Relaxed point defects in ZnSnRb2Se4 (I-4)

Each is one defect in a periodic cell, named by the atoms that it adds and removes. Nearby atoms may have rearranged, and its site needn't be the most stable one. Unless it was free, the lattice is the bulk crystal's, which may come from another functional.

One Se vacancy (Rb12Se23Sn6Zn6, charge +2), relaxed in r2SCAN:
47
Lattice="-7.6469 0 8.8136 -7.6469 0 -8.8136 -3.8234 -11.4703 -4.4068" pbc="T T T"
Se -9.622 -6.432 -9.738
Zn -7.595 -7.656 -8.649
Se -8.823 -9.53 -7.769
Se -8.852 -1.822 -7.585
Sn -15.34 -11.469 -6.573
Sn -7.576 -11.424 -6.601
Sn -7.599 -3.813 -6.595
Rb -11.471 -7.654 -6.456
Se -13.402 -10.319 -5.398
Se -5.621 -10.194 -5.45
Se -5.712 -2.641 -5.362
Se -9.435 -5.032 -5.323
Zn -11.445 -3.902 -4.46
Rb -7.65 -7.715 -4.179
Rb -15.444 -7.817 -4.101
Rb -7.663 -0.075 -4.102
Se -12.666 -5.829 -3.554
Se -5.035 -5.583 -3.584
Se -10.336 -9.607 -3.45
Se -10.408 -1.932 -3.398
Sn -11.504 -7.687 -2.258
Rb -15.234 -3.789 -2.319
Rb -7.644 -3.774 -2.198
Sn -4.242 -7.003 -1.73
Se -9.559 -6.547 -1.061
Se -5.692 -8.886 -1.031
Se -13.446 -8.808 -1.027
Se -5.6 -1.173 -0.94
Rb -11.44 -11.466 -0.455
Se -13.266 -0.98 -0.549
Rb -11.436 -3.823 -0.396
Zn -7.639 -0.068 -0.058
Zn -7.718 -7.782 -0.001
Rb -3.78 -3.725 0.418
Se -14.17 -5.547 0.693
Se -6.433 -5.823 0.775
Se -8.788 -2.041 0.853
Se -8.929 -9.639 0.987
Rb -11.533 -7.468 1.935
Sn -7.599 -3.922 2.101
Rb -11.352 -0.138 2.276
Rb -3.884 0.001 2.278
Se -5.719 -2.743 3.348
Se -9.446 -5.058 3.448
Zn -11.301 -3.691 4.328
Se -10.166 -1.78 5.337
Zn -7.882 -0.365 8.435

One Se vacancy (Rb12Se23Sn6Zn6, charge +1, atomic moments summing to 0.7 μB), loosely relaxed in r2SCAN:
47
Lattice="-7.6469 0 8.8136 -7.6469 0 -8.8136 -3.8234 -11.4703 -4.4068" pbc="T T T"
Se -9.52 -6.524 -10.026
Zn -7.673 -7.537 -8.746
Rb -11.548 -11.434 -8.552
Se -8.794 -9.523 -7.817
Se -8.873 -1.837 -7.606
Sn -7.583 -11.427 -6.631
Sn -7.568 -3.779 -6.566
Rb -11.435 -7.651 -6.43
Se -5.581 -10.227 -5.529
Se -13.416 -10.299 -5.373
Se -5.736 -2.513 -5.352
Se -9.42 -5.006 -5.306
Zn -11.444 -3.895 -4.44
Rb -7.62 -7.756 -4.238
Rb -15.501 -7.783 -4.069
Se -4.987 -5.752 -3.717
Se -12.65 -5.832 -3.533
Se -10.338 -9.601 -3.437
Se -10.393 -1.932 -3.37
Rb -15.237 -3.818 -2.266
Rb -7.552 -3.805 -2.276
Sn -11.483 -7.677 -2.213
Sn -11.522 -0.002 -2.145
Sn -4.447 -6.773 -1.447
Se -5.771 -8.964 -1.281
Se -9.514 -6.569 -1.038
Se -13.408 -8.759 -0.943
Se -5.598 -1.163 -0.93
Se -13.255 -1.019 -0.531
Rb -11.387 -3.845 -0.368
Zn -7.638 -7.912 -0.091
Zn -7.644 -0.059 -0.051
Rb -3.736 -3.769 0.393
Se -6.421 -5.831 0.73
Se -14.091 -5.553 0.832
Se -8.784 -2.02 0.872
Se -8.947 -9.628 1.059
Rb -11.498 -7.466 2.032
Sn -7.625 -3.941 2.11
Rb -11.327 -0.07 2.283
Rb -3.937 -0.048 2.258
Se -5.72 -2.758 3.348
Se -9.484 -5.003 3.48
Rb -7.637 -0.005 4.01
Zn -11.452 -3.721 4.389
Se -10.205 -1.832 5.354
Zn -7.875 -0.388 8.435

One Zn vacancy (Rb12Se24Sn6Zn5, charge -2), relaxed in r2SCAN:
47
Lattice="-7.6469 0 8.8136 -7.6469 0 -8.8136 -3.8234 -11.4703 -4.4068" pbc="T T T"
Se -9.415 -6.438 -9.785
Se -8.952 -9.802 -8.203
Se -8.759 -2.254 -8.067
Rb -11.373 -7.755 -6.736
Sn -7.766 -11.427 -6.633
Sn -7.795 -4.02 -6.623
Rb -7.689 -0.033 -5.639
Se -5.833 -2.771 -5.468
Se -5.954 -10.41 -5.285
Se -13.402 -10.223 -5.345
Se -9.619 -5.113 -5.194
Zn -11.503 -11.409 -4.409
Zn -3.872 -3.816 -4.432
Zn -11.478 -3.745 -4.35
Rb -15.232 -7.568 -4.207
Rb -7.482 -7.603 -4.243
Se -10.196 -1.71 -3.764
Se -18.043 -9.36 -3.693
Se -10.279 -9.389 -3.572
Se -12.638 -5.614 -3.168
Se -4.985 -5.606 -3.226
Rb -15.274 -11.463 -2.305
Rb -7.766 -3.659 -2.276
Sn -3.687 -7.578 -2.24
Rb -15.29 -3.68 -2.178
Sn -11.373 -0.021 -2.241
Sn -11.403 -7.605 -2.14
Se -13.222 -8.918 -0.911
Se -5.616 -8.691 -0.924
Se -9.535 -6.396 -0.884
Se -5.785 -1.155 -0.921
Se -13.157 -1.084 -0.885
Rb -3.854 -3.846 -0.323
Zn -15.27 -7.821 0.021
Zn -7.571 -7.566 0.058
Rb -11.654 -3.909 0.279
Rb -11.471 -11.447 0.904
Se -8.702 -9.578 0.872
Se -8.847 -1.972 0.885
Se -6.407 -5.652 1.095
Se -14.162 -6.055 1.3
Rb -3.904 -0.028 2.107
Rb -11.39 -7.772 2.252
Sn -7.671 -3.767 2.255
Se -9.568 -5.005 3.438
Se -5.879 -2.567 3.618
Se -10.402 -1.87 5.32

One Zn vacancy (Rb12Se24Sn6Zn5, charge -1, atomic moments summing to 0.6 μB), relaxed in r2SCAN:
47
Lattice="-7.6469 0 8.8136 -7.6469 0 -8.8136 -3.8234 -11.4703 -4.4068" pbc="T T T"
Se -9.413 -6.437 -9.818
Se -8.931 -9.764 -8.153
Se -8.786 -2.207 -8.008
Rb -11.372 -7.753 -6.729
Sn -7.788 -11.462 -6.646
Sn -7.764 -4.003 -6.604
Se -5.792 -2.742 -5.498
Rb -7.685 -0.015 -5.498
Se -13.393 -10.226 -5.351
Se -5.868 -10.593 -5.293
Se -9.604 -5.104 -5.198
Zn -11.508 -11.417 -4.396
Zn -3.861 -3.818 -4.441
Rb -7.446 -7.675 -4.262
Zn -11.482 -3.769 -4.336
Rb -15.24 -7.576 -4.231
Se -18.098 -9.376 -3.687
Se -10.206 -1.738 -3.728
Se -10.277 -9.409 -3.552
Se -5.008 -5.58 -3.234
Se -12.641 -5.619 -3.149
Rb -15.271 -11.432 -2.303
Sn -3.705 -7.55 -2.254
Rb -7.771 -3.671 -2.26
Rb -15.301 -3.648 -2.168
Sn -11.359 -0.017 -2.242
Sn -11.402 -7.615 -2.136
Se -5.657 -8.684 -0.981
Se -13.23 -8.902 -0.892
Se -9.538 -6.399 -0.878
Se -5.793 -1.17 -0.914
Se -13.236 -0.96 -0.899
Rb -3.861 -3.862 -0.258
Zn -15.266 -7.791 0.014
Zn -7.566 -7.54 0.054
Rb -11.667 -3.866 0.196
Rb -11.451 -11.453 0.715
Se -8.682 -9.568 0.872
Se -8.853 -1.966 0.905
Se -6.408 -5.678 1.138
Se -14.148 -6.032 1.295
Rb -3.909 -0.061 2.136
Rb -11.367 -7.773 2.209
Sn -7.681 -3.774 2.261
Se -9.58 -5.013 3.439
Se -5.868 -2.599 3.61
Se -10.394 -1.865 5.292

One Sn vacancy (Rb12Se24Sn5Zn6, charge -4), relaxed in r2SCAN:
47
Lattice="-7.6469 0 8.8136 -7.6469 0 -8.8136 -3.8234 -11.4703 -4.4068" pbc="T T T"
Se -9.334 -6.507 -9.98
Rb -11.465 -11.116 -9.017
Se -8.723 -2.3 -8.253
Se -8.687 -9.51 -7.925
Rb -11.492 -7.563 -7.254
Sn -15.253 -11.418 -6.674
Sn -7.642 -3.952 -6.653
Sn -7.606 -11.381 -6.644
Se -5.87 -2.418 -5.652
Se -13.337 -10.238 -5.455
Se -5.662 -10.522 -5.282
Se -9.569 -4.993 -5.329
Zn -11.42 -11.453 -4.475
Zn -11.523 -3.731 -4.491
Zn -4.202 -3.635 -4.308
Rb -15.512 -7.756 -4.032
Rb -7.448 -7.596 -4.03
Se -10.286 -1.668 -3.798
Se -12.668 -5.762 -3.611
Se -10.246 -9.521 -3.498
Se -5.063 -5.425 -3.159
Se -17.981 -9.936 -3.129
Rb -15.382 -3.857 -2.459
Sn -11.465 -7.612 -2.295
Rb -15.16 -11.431 -2.194
Rb -7.785 -3.678 -2.246
Se -13.153 -1.494 -1.213
Se -6.034 -8.817 -1.115
Se -13.305 -8.779 -1.026
Se -9.636 -6.431 -1.02
Se -5.662 -1.169 -0.996
Rb -3.823 -4.051 -0.415
Zn -7.84 -7.886 -0.032
Zn -15.172 -7.393 -0.039
Zn -14.878 -0.336 0.156
Rb -11.446 -11.342 0.333
Rb -11.475 -3.988 0.493
Se -6.637 -5.67 0.768
Se -8.819 -1.919 0.842
Se -9.019 -9.372 1.532
Se -13.926 -6.011 1.538
Rb -3.656 -0.118 1.944
Sn -7.679 -3.84 2.137
Se -5.825 -2.559 3.377
Rb -11.47 -7.672 3.455
Se -9.591 -4.823 3.483
Se -10.366 -1.772 5.176

One Sn vacancy (Rb12Se24Sn5Zn6, charge -3, atomic moments summing to 0.6 μB), relaxed in r2SCAN:
47
Lattice="-7.6469 0 8.8136 -7.6469 0 -8.8136 -3.8234 -11.4703 -4.4068" pbc="T T T"
Se -9.346 -6.469 -9.965
Rb -11.474 -11.169 -9.043
Se -8.718 -2.267 -8.178
Se -8.715 -9.556 -7.932
Rb -11.46 -7.553 -7.141
Sn -15.25 -11.401 -6.66
Sn -7.62 -11.417 -6.642
Sn -7.644 -3.961 -6.62
Se -13.33 -10.222 -5.457
Se -5.841 -2.537 -5.503
Se -5.693 -10.498 -5.283
Se -9.578 -5.002 -5.317
Zn -11.432 -11.445 -4.474
Zn -11.53 -3.746 -4.485
Zn -4.021 -3.758 -4.309
Rb -7.494 -7.634 -4.121
Rb -15.493 -7.745 -4.037
Se -10.314 -1.669 -3.78
Se -12.674 -5.762 -3.582
Se -10.25 -9.525 -3.483
Se -5.081 -5.518 -3.192
Se -18 -9.855 -3.14
Rb -15.333 -3.823 -2.419
Sn -11.465 -7.617 -2.281
Rb -7.79 -3.663 -2.272
Rb -15.209 -11.467 -2.196
Se -5.983 -8.773 -1.156
Se -13.183 -1.391 -1.132
Se -13.309 -8.804 -1.024
Se -9.629 -6.409 -1.026
Se -5.673 -1.176 -0.989
Rb -3.805 -4.01 -0.44
Zn -7.758 -7.736 -0.052
Zn -15.203 -7.484 -0.062
Zn -14.992 -0.245 0.154
Rb -11.432 -11.332 0.353
Rb -11.518 -3.982 0.457
Se -6.58 -5.615 0.784
Se -8.841 -1.918 0.826
Se -8.933 -9.344 1.42
Se -13.98 -6.023 1.489
Rb -3.707 -0.122 1.964
Sn -7.687 -3.803 2.132
Rb -11.469 -7.703 3.267
Se -5.847 -2.565 3.41
Se -9.569 -4.895 3.457
Se -10.339 -1.81 5.211

One interstitial Rb atom (Rb13Se24Sn6Zn6, charge +1), relaxed in r2SCAN:
49
Lattice="-7.6469 0 8.8136 -7.6469 0 -8.8136 -3.8234 -11.4703 -4.4068" pbc="T T T"
Se -9.507 -6.578 -9.976
Se -8.856 -2.16 -8.27
Se -8.853 -9.689 -7.963
Rb -11.491 -11.414 -7.272
Sn -7.743 -3.897 -6.739
Sn -15.278 -11.429 -6.617
Rb -11.558 -7.567 -6.545
Rb -7.876 -0.115 -5.969
Se -5.751 -10.345 -5.508
Se -9.618 -4.958 -5.396
Se -5.921 -2.702 -5.363
Se -13.584 -10.295 -5.068
Rb -7.663 -7.659 -4.828
Zn -3.945 -3.91 -4.455
Zn -11.519 -3.744 -4.436
Rb -15.32 -7.551 -4.284
Zn -11.499 -11.409 -4.007
Se -17.986 -9.547 -3.752
Se -10.282 -1.736 -3.654
Se -10.287 -9.398 -3.514
Se -5.09 -5.857 -3.474
Se -12.632 -5.679 -3.394
Sn -3.819 -7.737 -2.306
Rb -15.335 -3.876 -2.332
Rb -7.774 -11.414 -2.173
Sn -11.464 -7.57 -2.169
Rb -7.75 -3.908 -2.24
Sn -3.886 -0.084 -2.189
Se -13.322 -1.294 -1.116
Se -13.31 -8.865 -0.991
Se -9.607 -6.441 -0.863
Se -5.586 -8.809 -0.779
Se -5.635 -1.15 -0.641
Rb -3.874 -3.988 -0.37
Zn -15.291 -7.742 -0.101
Zn -7.636 -7.622 0.023
Rb -11.547 -3.866 0.241
Se -8.801 -9.577 0.924
Se -14.168 -5.846 0.993
Se -6.483 -5.673 0.967
Se -8.865 -1.936 0.979
Rb -11.43 -7.671 2.154
Sn -7.685 -3.824 2.227
Rb -11.51 -0.01 2.253
Se -9.619 -5.013 3.396
Se -5.862 -2.608 3.506
Rb -7.724 -0.019 4.607
Se -10.431 -1.979 5.337
Zn -7.638 -0.126 8.42

One interstitial Zn atom (Rb12Se24Sn6Zn7, charge +2), relaxed in r2SCAN:
49
Lattice="-7.6469 0 8.8136 -7.6469 0 -8.8136 -3.8234 -11.4703 -4.4068" pbc="T T T"
Se -9.646 -6.406 -9.614
Zn -7.631 -7.516 -8.705
Rb -11.394 -11.415 -8.26
Se -8.75 -9.423 -7.596
Se -8.818 -1.553 -7.649
Sn -7.648 -11.451 -6.537
Rb -11.466 -7.623 -6.454
Sn -7.624 -3.636 -6.504
Se -13.396 -10.372 -5.378
Se -9.51 -4.943 -5.42
Se -5.664 -10.223 -5.32
Se -5.782 -2.532 -5.174
Rb -15.324 -7.725 -4.582
Zn -11.478 -3.916 -4.381
Zn -3.8 -3.754 -4.366
Rb -7.758 -7.647 -4.271
Se -12.683 -5.848 -3.487
Se -4.981 -5.774 -3.542
Se -10.288 -1.942 -3.541
Se -17.955 -9.576 -3.365
Se -10.395 -9.62 -3.402
Zn -4.914 -10.499 -2.852
Rb -15.333 -3.908 -2.342
Sn -11.419 -0.066 -2.264
Sn -11.551 -7.705 -2.186
Sn -3.742 -7.512 -2.211
Rb -7.57 -3.845 -2.169
Se -5.669 -8.954 -1.134
Se -9.546 -6.537 -1.13
Se -13.259 -1.336 -1.024
Se -5.638 -1.203 -0.853
Se -13.41 -8.773 -0.814
Rb -11.373 -3.918 -0.192
Zn -7.813 -7.766 0.022
Zn -7.665 -0.104 0.03
Rb -3.788 -3.783 0.404
Se -14.195 -5.395 0.813
Se -6.482 -5.911 0.897
Se -8.82 -2.064 0.916
Se -8.914 -9.685 0.985
Rb -11.587 -7.51 2.077
Sn -7.673 -3.989 2.14
Rb -11.451 -0.039 2.22
Rb -4.169 -0.118 2.405
Se -9.587 -5.03 3.445
Se -5.804 -2.84 3.418
Rb -7.685 -0.064 4.021
Se -10.253 -1.795 5.384
Zn -7.504 -0.126 8.329

One interstitial Zn atom (Rb12Se24Sn6Zn7, charge +1, atomic moments summing to 0.6 μB), relaxed in r2SCAN:
49
Lattice="-7.6469 0 8.8136 -7.6469 0 -8.8136 -3.8234 -11.4703 -4.4068" pbc="T T T"
Se -9.559 -6.412 -9.474
Se -8.818 -9.635 -7.867
Se -8.923 -1.241 -7.368
Sn -7.594 -3.743 -6.724
Rb -11.392 -7.648 -6.508
Se -5.694 -10.143 -5.524
Se -13.393 -10.388 -5.439
Se -9.512 -4.926 -5.394
Se -5.751 -2.6 -5.287
Rb -15.254 -7.729 -4.654
Rb -7.645 -7.533 -4.463
Zn -11.495 -3.955 -4.391
Rb -7.704 -0.064 -4.073
Se -10.332 -9.56 -3.562
Se -18.032 -9.36 -3.491
Se -12.687 -5.864 -3.457
Se -4.953 -5.654 -3.432
Se -10.368 -2.016 -3.397
Zn -5.025 -10.232 -2.998
Sn -11.51 -7.743 -2.233
Sn -3.668 -7.375 -2.157
Rb -15.271 -3.999 -2.243
Rb -7.601 -3.838 -2.182
Sn -11.488 -0.089 -2.219
Sn -3.871 -0.016 -2.162
Se -13.418 -8.923 -1.052
Se -5.656 -8.799 -1.132
Se -9.582 -6.538 -1.069
Se -13.371 -1.282 -0.924
Se -5.661 -1.226 -0.838
Rb -11.493 -3.946 -0.083
Zn -7.739 -7.72 -0.026
Zn -7.677 -0.097 0.015
Zn -15.18 -7.692 0.106
Rb -3.681 -3.694 0.442
Se -6.461 -5.842 0.916
Se -8.858 -9.673 0.954
Se -8.855 -2.026 0.965
Se -14.004 -5.893 1.191
Rb -11.325 -7.593 2.17
Sn -7.668 -3.943 2.171
Rb -11.611 -0.011 2.153
Rb -4.243 -0.022 2.441
Se -5.795 -2.805 3.448
Se -9.53 -4.999 3.53
Rb -7.713 -0.091 4.158
Zn -11.431 -3.697 4.445
Se -10.196 -1.894 5.578
Zn -7.764 -0.258 8.371

One interstitial Sn atom (Rb12Se24Sn7Zn6, charge +4), relaxed in r2SCAN:
49
Lattice="-7.6469 0 8.8136 -7.6469 0 -8.8136 -3.8234 -11.4703 -4.4068" pbc="T T T"
Se -9.634 -6.393 -9.485
Zn -7.634 -7.591 -8.686
Rb -11.36 -11.411 -8.125
Se -8.759 -1.65 -7.828
Se -8.735 -9.393 -7.431
Rb -11.448 -7.611 -6.357
Sn -7.589 -3.717 -6.436
Se -5.542 -10.211 -5.507
Se -13.369 -10.373 -5.378
Se -9.516 -4.927 -5.374
Se -5.754 -2.49 -5.222
Rb -15.264 -7.687 -4.723
Zn -11.489 -3.92 -4.295
Zn -3.806 -3.728 -4.343
Rb -7.785 -7.626 -4.223
Se -10.278 -1.881 -3.689
Se -12.708 -5.867 -3.504
Se -5.006 -5.727 -3.513
Se -10.398 -9.587 -3.354
Se -17.841 -9.442 -3.373
Sn -4.763 -10.597 -3.005
Rb -15.298 -3.944 -2.351
Sn -11.356 -0.084 -2.285
Sn -11.62 -7.696 -2.15
Sn -3.694 -7.373 -2.17
Rb -7.663 -3.835 -2.165
Sn -3.878 -0.064 -2.2
Se -5.685 -8.995 -1.244
Se -9.688 -6.444 -1.067
Se -13.15 -1.338 -0.931
Se -5.604 -1.236 -0.812
Se -13.411 -8.819 -0.737
Zn -7.615 -0.062 0.021
Zn -8.174 -7.673 0.27
Rb -11.406 -3.89 0.303
Rb -3.881 -3.854 0.498
Se -14.266 -5.406 0.772
Se -8.738 -2.078 0.843
Se -9.035 -9.765 1.044
Se -6.542 -6.043 0.963
Rb -11.628 -7.408 2.057
Sn -7.676 -4.008 2.142
Rb -11.357 -0.019 2.158
Rb -4.246 -0.162 2.434
Se -9.611 -5.017 3.449
Se -5.814 -2.892 3.435
Rb -7.71 -0.111 3.801
Se -10.206 -1.785 5.343
Zn -7.391 -0.093 7.697

One interstitial Sn atom (Rb12Se24Sn7Zn6, charge +2), relaxed in r2SCAN:
49
Lattice="-7.6469 0 8.8136 -7.6469 0 -8.8136 -3.8234 -11.4703 -4.4068" pbc="T T T"
Se -9.636 -6.553 -9.692
Zn -7.668 -7.779 -8.815
Se -8.801 -9.799 -8.055
Se -8.794 -2.029 -7.94
Sn -13.662 -8.268 -7.157
Sn -7.575 -3.82 -6.605
Rb -10.484 -7.519 -6.328
Se -5.734 -10.253 -5.494
Se -5.635 -2.672 -5.428
Se -13.429 -10.436 -5.145
Se -9.323 -4.779 -5.049
Rb -7.683 -0.039 -4.802
Zn -11.538 -3.827 -4.496
Rb -7.52 -7.616 -4.321
Se -12.69 -5.923 -3.91
Rb -15.477 -7.744 -3.85
Se -10.388 -1.768 -3.629
Se -10.205 -9.525 -3.365
Se -4.976 -5.7 -3.394
Se -18.091 -9.664 -3.254
Sn -11.602 -7.636 -2.371
Sn -3.746 -0.075 -2.284
Sn -3.879 -7.633 -2.187
Rb -15.215 -3.925 -2.241
Rb -7.673 -3.613 -2.224
Sn -11.46 -0.081 -2.115
Se -6.035 -8.769 -1.136
Se -9.889 -6.217 -1.141
Se -13.352 -8.845 -1.003
Se -13.438 -1.157 -1.011
Se -5.59 -1.203 -0.955
Zn -7.983 -7.352 -0.424
Rb -3.807 -3.868 -0.045
Zn -7.446 -0.005 0.046
Zn -0.103 -0.01 -0.042
Rb -11.281 -11.341 0.207
Rb -11.575 -3.723 0.382
Se -6.606 -5.613 0.686
Se -8.788 -1.909 0.834
Se -14.205 -5.793 0.947
Se -8.543 -9.163 1.454
Rb -3.799 -0.159 1.992
Rb -11.534 -7.538 2.183
Sn -7.706 -3.784 2.162
Rb -11.384 -0.058 2.274
Se -5.783 -2.633 3.345
Se -9.477 -5.07 3.443
Zn -11.361 -3.837 4.42
Se -10.146 -1.924 5.319

One interstitial Sn atom (Rb12Se24Sn7Zn6, charge +3, atomic moments summing to 0.7 μB), loosely relaxed in r2SCAN:
49
Lattice="-7.6469 0 8.8136 -7.6469 0 -8.8136 -3.8234 -11.4703 -4.4068" pbc="T T T"
Se -9.591 -6.354 -9.562
Zn -7.636 -7.612 -8.732
Rb -11.33 -11.419 -8.134
Se -8.737 -1.889 -7.989
Se -8.733 -9.426 -7.506
Sn -7.581 -3.795 -6.54
Rb -11.455 -7.608 -6.437
Se -13.36 -10.341 -5.411
Se -5.556 -10.305 -5.425
Se -9.516 -4.95 -5.402
Se -5.789 -2.505 -5.305
Rb -15.324 -7.693 -4.681
Zn -3.849 -3.703 -4.369
Rb -7.727 -7.635 -4.337
Zn -11.47 -3.892 -4.337
Se -10.261 -1.837 -3.748
Se -12.682 -5.847 -3.539
Se -5.032 -5.691 -3.513
Se -10.362 -9.547 -3.403
Se -18.015 -9.476 -3.296
Sn -4.968 -10.653 -2.765
Rb -15.246 -11.453 -2.262
Rb -15.262 -3.94 -2.312
Sn -11.353 -0.04 -2.333
Sn -11.573 -7.664 -2.184
Rb -7.686 -3.814 -2.188
Sn -3.831 -0.045 -2.175
Sn -3.754 -7.342 -2.134
Se -9.642 -6.45 -1.055
Se -13.084 -1.342 -0.965
Se -13.407 -8.817 -0.85
Se -5.691 -8.684 -0.944
Se -5.622 -1.216 -0.841
Zn -7.615 -0.026 0.019
Zn -7.932 -7.69 0.074
Rb -11.385 -3.901 0.318
Rb -3.907 -3.856 0.455
Se -14.145 -5.582 0.862
Se -8.764 -1.998 0.898
Se -8.941 -9.695 0.97
Se -6.544 -5.925 1.015
Rb -11.533 -7.55 2.082
Sn -7.709 -3.94 2.181
Rb -4.327 -0.168 2.405
Se -9.644 -4.991 3.447
Se -5.847 -2.849 3.499
Rb -7.704 -0.061 3.93
Se -10.219 -1.803 5.342
Zn -7.505 -0.374 8.039

One interstitial Sn atom (Rb12Se24Sn7Zn6, charge +1, atomic moments summing to 0.7 μB), relaxed in r2SCAN:
49
Lattice="-7.6469 0 8.8136 -7.6469 0 -8.8136 -3.8234 -11.4703 -4.4068" pbc="T T T"
Se -10.512 -9.721 -12.006
Se -9.624 -6.601 -9.654
Se -8.725 -9.875 -8.199
Se -8.871 -2.034 -7.797
Sn -13.709 -8.076 -6.994
Sn -7.546 -3.881 -6.656
Rb -10.426 -7.738 -6.36
Se -5.603 -2.705 -5.485
Se -5.805 -10.274 -5.395
Se -13.509 -10.453 -5.348
Se -9.245 -4.968 -5.159
Rb -7.793 -0.121 -4.675
Zn -11.449 -3.936 -4.497
Zn -11.405 -11.416 -4.437
Se -12.7 -6.03 -4.04
Rb -7.545 -7.653 -3.945
Rb -15.566 -7.753 -3.776
Se -4.882 -5.752 -3.418
Se -10.229 -9.597 -3.343
Se -10.317 -2.161 -3.287
Sn -11.586 -7.649 -2.428
Sn -11.597 -0.101 -2.413
Rb -15.11 -3.935 -2.305
Rb -7.489 -3.65 -2.325
Sn -3.761 -0.081 -2.28
Sn -3.918 -7.705 -2.08
Se -9.802 -6.109 -1.475
Se -13.312 -8.853 -1.027
Se -13.467 -1.148 -0.958
Se -5.643 -1.144 -0.954
Se -6.052 -8.718 -0.935
Rb -3.706 -3.81 -0.455
Zn -8.167 -7.116 -0.134
Zn -15.259 -7.775 -0.017
Zn -0.149 -0.091 -0.001
Rb -11.476 -3.678 0.13
Rb -11.293 -11.299 0.343
Se -6.543 -5.391 0.585
Se -14.129 -5.72 0.741
Se -8.793 -1.858 0.856
Se -8.644 -8.675 1.654
Rb -3.844 -0.182 2.096
Rb -11.416 -0.066 2.131
Sn -7.62 -3.678 2.155
Rb -11.701 -7.471 2.36
Se -9.407 -5.037 3.362
Se -5.76 -2.627 3.517
Zn -11.305 -3.846 4.326
Se -10.133 -1.96 5.378

Se in place of one Rb atom (Rb11Se25Sn6Zn6, charge +1), relaxed in r2SCAN:
48
Lattice="-7.6469 0 8.8136 -7.6469 0 -8.8136 -3.8234 -11.4703 -4.4068" pbc="T T T"
Se -9.424 -6.449 -9.963
Zn -7.596 -7.595 -8.749
Se -8.906 -1.975 -8.283
Se -8.838 -9.61 -8.042
Rb -11.557 -8.116 -6.804
Sn -8.013 -3.79 -6.771
Sn -7.714 -11.426 -6.68
Sn -15.231 -11.319 -6.506
Se -9.874 -5.228 -5.819
Se -5.754 -10.256 -5.55
Se -13.466 -10.319 -5.041
Se -6.818 -2.462 -4.839
Zn -11.688 -4.198 -4.727
Rb -7.598 -7.498 -4.452
Se -8.411 -0.766 -4.507
Rb -15.132 -7.547 -4.088
Se -17.952 -9.401 -3.753
Se -10.252 -9.478 -3.513
Se -10.3 -1.845 -3.466
Se -5.023 -5.566 -3.234
Se -12.599 -5.585 -3.023
Rb -7.524 -11.451 -2.301
Sn -3.742 -7.635 -2.27
Rb -15.308 -3.659 -2.297
Rb -15.528 -11.433 -2.142
Sn -11.381 -7.66 -2.146
Rb -7.689 -3.72 -1.799
Se -5.597 -8.833 -1.03
Se -9.45 -6.493 -0.961
Se -13.287 -1.159 -0.991
Se -13.279 -8.775 -0.867
Se -5.596 -1.156 -0.823
Rb -11.43 -11.438 0.01
Zn -7.492 -7.625 -0.018
Rb -3.865 -3.978 -0.049
Rb -11.432 -3.881 -0.001
Zn -7.579 -0.032 0.067
Se -8.684 -9.601 0.841
Se -6.389 -5.767 1.147
Se -8.807 -1.921 1.086
Se -14.133 -5.62 1.158
Rb -11.36 -7.668 2.091
Sn -7.606 -3.829 2.262
Se -9.47 -5.111 3.442
Se -5.728 -2.616 3.483
Zn -11.482 -11.414 4.283
Zn -11.077 -4.004 4.802
Se -10.417 -1.766 5.07

Se in place of one Rb atom (Rb11Se25Sn6Zn6, charge -1), relaxed in r2SCAN:
48
Lattice="-7.6469 0 8.8136 -7.6469 0 -8.8136 -3.8234 -11.4703 -4.4068" pbc="T T T"
Se -9.455 -6.521 -9.952
Zn -7.648 -7.629 -8.645
Se -8.814 -2.001 -8.276
Se -8.875 -9.673 -8.001
Se -6.627 -5.712 -7.54
Rb -11.534 -8.006 -6.825
Sn -15.24 -11.401 -6.661
Sn -7.704 -11.418 -6.585
Sn -7.894 -3.606 -6.505
Se -9.978 -5.062 -5.918
Se -5.572 -2.53 -5.814
Se -5.786 -10.169 -5.453
Se -13.463 -10.327 -5.218
Zn -11.607 -3.99 -4.569
Rb -7.744 -7.426 -4.542
Zn -3.943 -3.722 -4.461
Se -8.054 -1.915 -4.393
Rb -15.2 -7.522 -4.324
Se -17.953 -9.395 -3.735
Se -10.289 -9.467 -3.456
Se -5.054 -5.637 -3.369
Se -10.325 -2.087 -3.34
Se -12.669 -5.638 -3.118
Sn -3.791 -7.61 -2.301
Rb -15.371 -11.24 -2.175
Rb -15.357 -3.771 -2.237
Sn -11.433 -7.629 -2.126
Rb -7.538 -3.764 -1.711
Se -13.364 -1.102 -1.121
Se -5.616 -8.793 -0.991
Se -9.525 -6.422 -0.918
Se -13.288 -8.769 -0.817
Se -5.573 -1.094 -0.646
Rb -3.803 -3.96 -0.186
Zn -7.519 -7.562 -0.06
Rb -11.63 -3.823 0.038
Zn -7.636 -0.01 0.087
Rb -11.495 -11.429 0.247
Se -8.698 -9.554 0.82
Se -8.878 -1.913 1.052
Se -6.44 -5.705 1.163
Rb -11.42 -7.557 2.154
Rb -3.557 -0.063 2.246
Sn -7.697 -3.786 2.312
Se -9.576 -4.954 3.556
Se -5.839 -2.581 3.56
Zn -11.509 -11.391 4.337
Se -10.375 -1.874 5.438
